Relaxed structures: amorphous Ta47Si32Y15W6

A learned potential made each cell by melting and quenching, and DFT then relaxed it at 0 K.

A cell of the glass, with its volume free (32 Si, 47 Ta, 6 W and 15 Y atoms), relaxed in r2SCAN:
100
Lattice="12.2586 0 0 0 12.2586 0 0 0 12.2586" pbc="T T T"
Si 1.494 5.966 0.127
Ta 11.464 7.338 0.297
Ta 10.688 1.792 0.415
Ta 4.042 6.827 0.414
Si 6.619 5.843 0.983
Y 2.003 1.599 1.072
Si 4.66 3.958 1.126
Ta 6.847 8.508 1.096
Ta 11.814 9.803 1.329
Si 4.297 11.997 1.448
Y 9.786 4.755 1.634
Si 6.553 1.139 1.709
Ta 4.128 9.342 1.723
Si 9.462 8.267 1.753
Si 8.679 2.209 1.885
Si 12.222 3.264 2
Ta 1.738 7.831 1.955
Si 2.011 10.884 2.03
Ta 2.394 4.63 2.136
Y 9.093 11.577 2.058
Si 0.079 5.813 2.165
Ta 12.069 0.044 2.526
Ta 6.746 3.682 2.63
Ta 6.34 11.184 2.971
Ta 4.66 6.174 3.082
Y 7.885 6.467 3.505
Ta 11.224 7.693 3.602
Ta 10.567 2.008 3.686
Y 4.49 1.723 3.779
Si 10.938 10.31 3.837
Ta 5.727 8.717 3.868
Si 1.945 0.25 4.045
W 1.424 2.791 4.04
Ta 1.132 9.699 4.097
W 3.9 10.915 4.057
Ta 7.696 1.49 4.226
Ta 1.644 6.277 4.31
Si 3.25 8.282 4.273
Ta 8.604 9.191 4.326
Ta 11.446 4.724 4.386
Si 8.918 3.971 4.515
Si 3.348 4.334 4.73
Ta 9.28 11.789 5.224
Ta 12.033 0.058 5.45
Y 6.362 4.184 5.607
Ta 6.617 11.071 5.763
Si 12.113 2.6 5.885
Ta 4.306 6.531 5.9
Si 11.929 6.85 6.024
Si 6.835 8.165 6.006
Ta 11.171 9.403 6.327
Ta 2.351 1.676 6.38
Ta 1.948 10.91 6.389
Si 4.318 12.064 6.371
Ta 9.724 2.218 6.513
Y 9.199 6.556 6.511
Ta 4.438 9.388 6.495
Ta 1.918 8.008 6.785
Y 1.207 4.7 6.983
Si 8.661 9.865 7.016
Si 4.039 4.201 7.201
W 8.075 0.497 7.599
Y 5.452 1.856 7.807
Si 6.422 6.2 7.786
W 10.449 11.738 7.885
Ta 0.188 1.391 8.222
Ta 6.434 8.726 8.449
Si 10.949 3.641 8.517
Ta 2.892 0.051 8.596
Ta 0.437 10.266 8.632
Y 8.027 4.007 8.704
Ta 3.973 6.686 8.72
Ta 3.168 9.429 8.896
Ta 5.484 11.236 9.041
Ta 2.769 3.066 9.159
Y 11.431 6.584 9.152
Si 8.327 6.831 9.22
Ta 9.825 8.96 9.23
Si 5.223 4.228 9.564
Si 1.831 5.544 9.569
Ta 8.323 11.041 9.607
Ta 9.679 1.637 9.67
Si 7.06 0.965 10.069
Si 1.45 1.133 10.534
W 6.118 6.486 10.648
Ta 1.952 7.812 10.737
Ta 11.302 11.876 10.711
Si 7.474 8.804 10.812
Si 11.964 9.291 10.899
Si 9.788 4.087 11.033
Ta 4.885 8.896 10.983
Y 0.275 3.715 11.053
Y 4.48 1.442 11.259
W 3.456 4.675 11.296
Y 2.373 10.799 11.528
Si 8.856 0.188 11.705
Ta 8.773 6.68 11.72
Y 7.2 3.34 11.812
Ta 9.511 9.792 11.916
Ta 6.471 11.161 12.23

A cell of the glass, with its volume free (32 Si, 47 Ta, 6 W and 15 Y atoms), relaxed in r2SCAN:
100
Lattice="12.2695 0 0 0 12.2695 0 0 0 12.2695" pbc="T T T"
W 8.996 0.764 0.217
Si 7.737 6.018 0.193
Si 11.377 8.132 0.217
W 10.775 2.906 0.559
Si 1.285 4.386 0.676
Ta 5.802 4.631 0.74
Y 5.596 8.341 0.78
Ta 3.075 6.306 0.852
Si 5.551 11.276 0.94
Ta 6.247 1.637 1.001
Si 11.77 10.371 1.022
W 9.127 7.671 1.086
Ta 1.458 11.711 1.091
Ta 1.424 8.541 1.349
Ta 3.712 0.656 1.45
Ta 11.727 6.07 1.714
Ta 3.563 3.463 1.998
Ta 0.932 2.199 2.109
Si 3.337 10.223 2.078
Ta 9.055 4.765 2.187
Y 8.009 10.815 2.31
Y 10.889 0.28 2.441
Ta 8.374 2.082 2.585
Ta 7.165 6.727 2.675
Ta 10.695 8.889 2.747
Si 4.609 5.701 2.937
Si 11.174 3.6 3.143
Ta 6.543 3.923 3.531
Ta 0.699 10.236 3.498
Si 1.96 0.203 3.563
Si 5.06 1.769 3.59
Y 1.635 5.034 3.723
Si 0.467 7.587 3.721
Si 5.964 8.672 3.822
W 10.54 6.284 4.122
Y 5.046 11.269 4.123
Si 2.451 2.434 4.309
Y 3.164 8.166 4.284
Si 8.978 0.626 4.579
Si 8.157 5.6 4.709
Si 10.535 10.819 4.726
Ta 9.283 3.311 5.106
Y 8.402 8.664 5.088
Y 12.118 1.511 5.214
Ta 4.413 3.774 5.256
Ta 5.579 6.392 5.339
Si 11.681 4.389 5.553
Ta 6.782 1.699 5.718
Ta 11.21 8.462 5.662
Si 3.088 5.768 6.282
Ta 0.648 6.525 6.369
Si 3.408 10.226 6.437
Y 3.476 0.754 6.532
Ta 5.649 9.005 6.523
Si 6.975 11.384 6.533
Ta 6.923 4.449 6.723
Y 0.606 10.551 6.721
Ta 1.838 3.476 6.815
Y 9.735 6.133 7.084
Y 9.751 0.209 7.233
Si 5.133 2.806 7.636
Si 6.846 7.013 7.565
Ta 3.16 7.953 7.624
Si 8.718 2.891 7.675
Ta 11.278 3.508 7.911
Ta 4.689 5.435 8.433
Ta 6.938 0.92 8.484
Y 8.346 9.6 8.484
Ta 5.195 10.875 8.524
Y 0.508 0.953 8.713
Ta 0.49 8.082 8.657
Ta 1.842 5.44 8.783
Ta 2.62 10.324 9.075
Si 11.507 5.764 9.241
Ta 3.162 2.571 9.435
Si 11.02 10.566 9.385
Ta 5.555 8.397 9.638
Y 7.898 5.593 9.736
Si 9.12 12.128 10.042
Ta 9.605 2.45 10.132
Ta 5.847 3.35 10.133
Ta 10.397 7.926 10.19
Ta 0.153 3.634 10.502
Ta 3.016 7.64 10.467
Ta 4.706 0.428 10.668
Si 7.228 1.325 10.908
Si 2.021 12.062 10.861
Si 5.16 6.101 10.972
Ta 0.632 9.792 11.001
W 3.071 4.631 11.114
Si 7.88 8.453 11.083
Ta 6.863 10.984 11.068
Ta 0.677 6.497 11.313
Ta 11.643 0.368 11.62
Ta 3.649 10.201 11.646
Ta 10.271 5.393 11.698
Ta 9.659 10.226 11.845
W 1.84 2.058 11.89
Si 4.268 2.616 11.973
Si 8.194 3.441 12.203

A cell of the glass, with its volume free (32 Si, 47 Ta, 6 W and 15 Y atoms), relaxed in r2SCAN:
100
Lattice="12.2849 0 0 0 12.2849 0 0 0 12.2849" pbc="T T T"
Si 7.203 9.345 0.034
Si 7.969 2.516 0.438
Ta 3.904 5.067 0.515
Si 0.777 0.994 0.819
W 10.195 1.074 0.775
Ta 8.776 7.299 0.794
Si 10.957 8.734 0.772
Si 1.981 6.941 0.864
Ta 9.377 10.684 0.865
Ta 2.846 11.861 1.212
Ta 5.365 2.185 1.478
Si 1.582 4.434 1.505
Si 9.481 4.693 1.589
Y 4.224 8.992 1.65
Ta 6.881 4.748 1.703
Ta 11.72 3.032 1.777
Ta 1.027 9.268 2.015
Y 11.729 6.373 2.067
Y 6.956 11.759 2.197
Si 5.049 6.49 2.456
Ta 7.053 8.031 2.734
Ta 0.043 11.929 2.819
Si 4.585 4.125 2.928
Si 9.733 12.188 3.009
Si 4.51 0.447 3.23
Y 2.29 2.325 3.398
Y 8.672 2.557 3.448
Ta 2.646 5.935 3.38
Ta 8.872 6.13 3.55
Y 10.072 9.213 3.581
Ta 2.807 11.048 3.781
Si 2.542 8.51 3.979
Si 11.689 1.854 4.235
Ta 5.794 2.283 4.386
Ta 6.431 5.438 4.43
Ta 11.276 4.396 4.58
Si 0.489 10.1 4.59
Y 5.861 10.457 4.832
Ta 4.619 7.583 5.114
Si 1.383 4.694 5.394
Si 10.489 6.898 5.377
Ta 1.244 0.277 5.481
Ta 4.04 4.329 5.454
Ta 7.689 7.925 5.491
Ta 4.093 0.566 5.933
Y 10.549 11.909 5.9
Si 7.454 0.488 5.981
Y 0.892 7.588 6.009
Si 6.692 3.764 6.332
Ta 2.989 10.015 6.351
W 0.1 2.645 6.588
Ta 8.577 5.631 6.636
Si 8.116 10.36 6.593
Si 2.565 2.456 6.774
Y 9.311 2.696 6.928
Si 0.454 10.361 7.033
Ta 5.703 6.074 7.118
Ta 11.58 5.279 7.228
Ta 6.102 8.765 7.565
Y 2.444 5.39 7.948
Y 10.129 8.494 7.874
Ta 6.036 11.606 7.933
Ta 4.756 3.377 8.049
Ta 1.417 0.262 8.144
Si 3.753 7.916 8.178
Si 11.141 1.089 8.391
Si 3.598 11.253 8.507
Ta 8.807 12.133 8.513
Ta 7.242 4.31 8.832
Si 6.783 1.668 8.955
Si 11.408 3.408 9.091
Si 0.238 7.083 9.071
W 1.637 2.7 9.193
Ta 1.759 9.473 9.172
Ta 9.634 5.252 9.259
Si 7.606 9.971 9.283
Ta 11.673 10.961 9.341
Ta 4.167 1.235 9.439
Ta 5.244 6.065 9.799
Ta 7.721 7.447 9.905
Ta 9.056 2.243 10.167
Si 3.498 4.174 10.294
Y 4.87 9.678 10.481
Ta 2.941 7.22 10.739
W 9.644 9.566 10.765
Ta 2.1 12.187 10.757
Ta 12.082 1.616 10.862
Si 10.011 12.116 10.927
Ta 5.881 3.13 11.086
Y 0.811 5.006 11.055
Ta 10.518 6.919 11.05
Y 7.187 12.219 11.267
W 0.458 8.243 11.38
W 7.963 5.003 11.492
Ta 10.458 3.973 11.702
Si 4.514 0.689 11.864
Si 2.352 9.803 11.908
Ta 2.632 2.497 12.079
Ta 12.168 11.002 12.143
Ta 6.036 6.942 12.249

A cell of the glass, with its volume free (32 Si, 47 Ta, 6 W and 15 Y atoms), relaxed in r2SCAN:
100
Lattice="12.2776 0 0 0 12.2776 0 0 0 12.2776" pbc="T T T"
Si 11.278 8.204 0.074
Ta 4.056 7.722 0.339
Y 4.661 3.006 0.457
Ta 12.016 10.615 0.592
Ta 5.614 10.101 0.652
Y 0.684 1.265 0.888
Si 7.705 1.774 0.96
Si 6.054 5.703 1.137
Si 1.6 3.918 1.244
Y 10.861 5.008 1.181
Si 8.377 6.509 1.241
Si 5.566 0.437 1.445
Ta 2.448 10.416 1.387
W 10.134 0.307 1.531
Y 1.174 7.307 1.693
Ta 7.639 11.305 2.22
Y 3.572 5.399 2.647
Y 10.059 9.139 2.731
Y 3.036 1.33 2.926
Ta 7.466 4.279 2.87
Si 9.281 2.434 2.96
Si 3.485 8.533 3.041
Ta 4.927 10.9 3.161
Y 6.433 7.811 3.266
Ta 0.107 11.52 3.429
Si 0.772 4.075 3.499
Si 9.017 6.453 3.526
Ta 6.893 1.288 3.555
Si 5.091 3.191 3.56
Si 11.463 6.765 3.552
Ta 11.611 1.84 3.674
Si 2.545 10.844 4.128
Ta 9.381 12.114 4.174
Ta 10.477 4.476 4.321
Ta 0.981 8.587 4.545
Si 5.492 5.267 4.775
W 7.007 10.516 4.871
Si 11.013 10.326 5.226
Si 1.408 0.927 5.28
Ta 3.394 7.035 5.265
Ta 0.843 5.89 5.382
Ta 4.59 9.468 5.446
Ta 7.991 5.257 5.636
Y 3.064 3.674 5.699
Ta 9.178 2.381 5.758
Ta 6.33 2.922 5.84
Si 7.252 0.41 5.921
Y 4.333 0.261 6.015
Ta 12.241 3.239 6.04
Y 10.099 7.741 5.951
Ta 11.283 0.572 6.211
Si 7.197 8.573 6.762
Y 1.038 10.629 6.822
Ta 8.96 10.963 6.94
Si 10.25 4.692 6.997
Si 2.686 5.909 7.52
Ta 0.783 7.667 7.523
Y 5.453 5.481 7.654
Ta 3.596 8.524 7.733
Si 4.604 2.625 7.829
Si 9.27 1.114 8.029
W 8.432 6.397 8.037
Y 1.519 1.493 8.191
Ta 5.96 10.631 8.174
Ta 6.767 1.086 8.301
Ta 8.153 3.629 8.283
Ta 0.42 4.939 8.36
Si 3.301 11.104 8.37
Si 11.412 11.955 8.633
Ta 11.018 2.703 8.673
Si 10.77 7.164 8.725
Ta 8.579 8.867 9.061
Si 1.663 9.277 9.288
Ta 5.839 7.863 9.352
Ta 4.216 0.801 9.617
Ta 3.173 4.03 9.574
Ta 8.807 11.483 9.628
W 10.15 4.813 9.929
Ta 2.98 7.038 9.903
Ta 11.375 9.533 9.927
Si 7.265 5.601 9.959
Ta 6.022 3.177 10.053
Ta 0.192 6.63 10.648
Ta 4.015 9.956 10.638
Si 6.738 9.993 10.551
Ta 8.54 1.796 10.733
Ta 1.513 11.463 10.699
Si 2.341 1.83 10.983
Ta 0.703 3.848 11.023
Ta 11.1 0.33 11.061
W 5.05 5.554 11.068
Ta 9.431 7.017 11.068
Ta 6.327 0.13 11.21
Si 10.688 2.845 11.541
Si 1.612 8.922 11.643
Ta 6.818 7.71 11.887
Ta 7.997 4.294 12.032
Si 2.641 5.436 11.991
Y 9.018 10.051 12.132
W 3.661 0.019 12.246

A cell of the glass, with its volume free (32 Si, 47 Ta, 6 W and 15 Y atoms), relaxed in r2SCAN:
100
Lattice="12.3054 0 0 0 12.3054 0 0 0 12.3054" pbc="T T T"
Si 2.825 11.997 0.112
W 11.934 2.32 0.256
Si 0.032 9.342 0.516
Si 6.476 6.291 0.571
Ta 7.413 11.627 0.582
Si 8.342 9.24 0.687
Si 8.204 4.746 0.914
Ta 5.714 8.826 0.897
W 2.621 9.581 0.905
Y 3.744 5.874 1.043
Ta 2.721 2.165 1.083
Ta 0.455 11.923 1.187
Ta 7.775 2.131 1.292
Ta 4.909 11.619 1.803
Ta 10.301 10.317 1.882
Ta 10.115 0.82 2.042
Si 5.215 1.943 2.197
Y 1.035 4.577 2.445
Ta 8.481 7.246 2.395
Ta 11.361 7.503 2.352
Si 0.296 1.825 2.532
Si 1.897 7.323 2.636
Y 10.18 4.152 2.66
Ta 6.205 4.461 2.694
Si 2.498 11.312 2.808
Si 3.639 3.695 3.091
Ta 3.968 9.144 3.071
Ta 7.181 10.078 3.103
Ta 5.968 7.215 3.158
W 0.733 9.472 3.151
Ta 7.203 0.762 3.721
Ta 2.484 1.328 3.82
Ta 11.993 11.899 3.986
Si 9.347 11.545 4.062
Si 7.948 3.227 4.2
Ta 10.233 9.111 4.33
Ta 3.846 5.895 4.531
Si 9.763 6.486 4.5
Ta 4.891 11.823 4.597
W 11.891 2.765 4.683
Ta 5.236 2.691 4.896
Si 2.507 8.172 4.933
Si 7.757 8.218 4.941
W 9.701 1.514 5.218
Ta 7.052 5.548 5.172
Y 0.233 6.47 5.228
Ta 2.445 10.746 5.303
Ta 2.262 3.487 5.412
Ta 5.155 8.802 5.486
Si 0.078 9.624 5.72
Ta 9.72 4.472 6.187
Y 7.517 10.9 6.203
Ta 0.6 1.068 6.301
Ta 3.28 1.101 6.565
Ta 7.616 2.791 6.674
Si 0.001 4.044 6.762
Si 5.171 6.422 6.863
Ta 5.828 0.968 7.149
Si 2.133 5.257 7.119
Y 9.778 7.914 7.076
Y 10.599 11.332 7.125
Ta 4.573 3.86 7.409
Ta 4.366 10.875 7.408
Ta 1.454 11.033 7.646
Ta 10.718 2.212 7.725
Y 2.811 7.945 7.82
Ta 7.411 5.531 7.895
Ta 6.567 8.383 7.923
Si 0.073 8.771 8.208
Ta 1.668 2.772 8.419
Ta 8.448 1.002 8.654
Si 8.899 3.695 8.804
Si 0.115 0.511 8.928
Si 8.558 10.591 8.96
Si 4.111 1.5 9.054
Y 11.259 5.469 9.139
Ta 6.368 2.947 9.476
Si 2.147 5.239 9.451
Si 8.518 7.282 9.502
Si 4.86 9.394 9.484
Ta 6.345 11.846 9.623
Y 5.028 6.26 9.961
Si 11.767 2.572 10.073
Y 10.605 9.179 10.355
Y 1.691 10.317 10.432
Ta 3.652 3.492 10.583
Ta 7.735 5.162 10.631
Ta 7.222 9.213 10.681
Ta 1.586 1.365 10.952
Y 10.316 0.046 11.158
Si 7.577 1.311 11.153
Ta 9.457 3.211 11.436
Si 3.72 8.302 11.419
Y 1.16 6.983 11.527
W 4.781 10.727 11.549
Ta 4.976 1.139 11.768
Si 1.564 3.995 11.971
Y 9.751 6.879 12.1
Ta 5.918 3.685 12.24
Si 11.619 4.809 12.26

A cell of the glass, with its volume free (32 Si, 47 Ta, 6 W and 15 Y atoms), relaxed in r2SCAN:
100
Lattice="12.3266 0 0 0 12.3266 0 0 0 12.3266" pbc="T T T"
Ta 10.366 11.25 0.056
Ta 1 7.49 0.21
Ta 5.495 9.013 0.184
Ta 4.547 0.573 0.642
Si 6.453 11.29 0.759
Si 3.506 7.485 0.919
Y 6.223 3.432 0.963
Si 0.404 11.674 0.958
Ta 8.873 5.586 1.116
Ta 10.955 1.302 1.23
Ta 1.906 1.42 1.182
Y 1.924 4.793 1.44
Ta 8.43 10.051 1.65
Si 8.748 2.63 1.768
Y 2.568 10.096 1.853
Ta 11.005 3.957 1.974
Si 7.176 7.799 1.954
W 11.716 6.665 2.073
Ta 11.63 9.414 2.101
Si 9.569 7.862 2.372
Si 10.25 11.598 2.738
Ta 3.944 2.714 2.792
Y 5.182 5.983 2.857
Si 3.623 0.155 3.124
Y 6.71 0.95 3.054
Si 0.416 2.55 3.225
Ta 0.429 12.247 3.361
Ta 7.802 4.238 3.622
Si 9.97 5.723 3.572
Y 5.716 9.902 3.672
Y 2.218 7.517 3.887
Si 8.302 11.187 4.176
Ta 0.09 5.064 4.333
Si 0.612 9.741 4.28
Y 9.933 1.555 4.446
Ta 7.961 7.105 4.393
Si 2.788 4.801 4.468
Ta 2.435 1.888 4.782
Ta 10.906 7.885 4.857
Ta 2.775 10.99 4.977
Ta 10.697 10.759 5.238
Ta 4.88 3.661 5.42
Si 7.411 2.472 5.479
Ta 4.749 0.803 5.689
Ta 9.769 4.413 5.714
W 4.689 6.519 5.794
Si 0.56 12.097 5.86
Ta 8.374 9.408 6.079
Ta 6.992 5.139 6.2
Y 0.112 2.743 6.295
Ta 7.296 12.252 6.405
Si 11.736 6.021 6.804
Si 6.717 7.695 6.923
Y 4.698 9.862 7.012
Y 1.057 9.262 7.132
Ta 9.219 6.658 7.28
Y 2.164 5.533 7.443
Si 10.575 9.018 7.382
Ta 2.5 12.319 7.445
W 9.175 1.737 7.602
Ta 6.457 2.632 7.824
Ta 3.564 2.565 7.925
Si 4.875 4.79 7.883
Ta 11.611 0.268 8.006
W 9.212 11.272 8.032
Si 8.648 4.266 8.105
Si 5.039 0.418 8.309
Si 4.413 7.18 8.296
Si 6.932 10.498 8.492
Si 1.15 1.922 8.752
W 6.905 6.082 8.997
Y 11.258 3.719 9.171
Ta 8.702 8.492 9.169
Si 7.433 0.507 9.415
Ta 11.516 7.35 9.417
Si 1.252 11.166 9.404
Ta 10.997 10.346 9.715
W 5.951 8.575 9.778
Ta 8.047 2.987 10.185
Ta 9.897 0.727 10.254
Ta 3.098 0.979 10.255
Si 1.352 6.01 10.282
Y 2.894 8.771 10.284
Ta 9.29 5.765 10.361
Ta 5.458 2.162 10.453
Ta 1.867 3.462 10.617
Ta 5.387 11.404 10.615
Y 4.268 5.697 10.891
Ta 0.235 0.658 11.005
Ta 8.091 10.522 10.954
Si 6.973 5.03 11.283
Ta 0.405 9.833 11.6
Ta 7.49 7.504 11.691
Ta 11.575 5.475 11.831
Si 9.863 3.334 11.922
Ta 10.268 8.277 11.908
Si 2.503 11.5 11.851
Ta 7.811 0.929 12.097
Si 12.309 2.999 12.161
Si 3.673 2.961 12.291
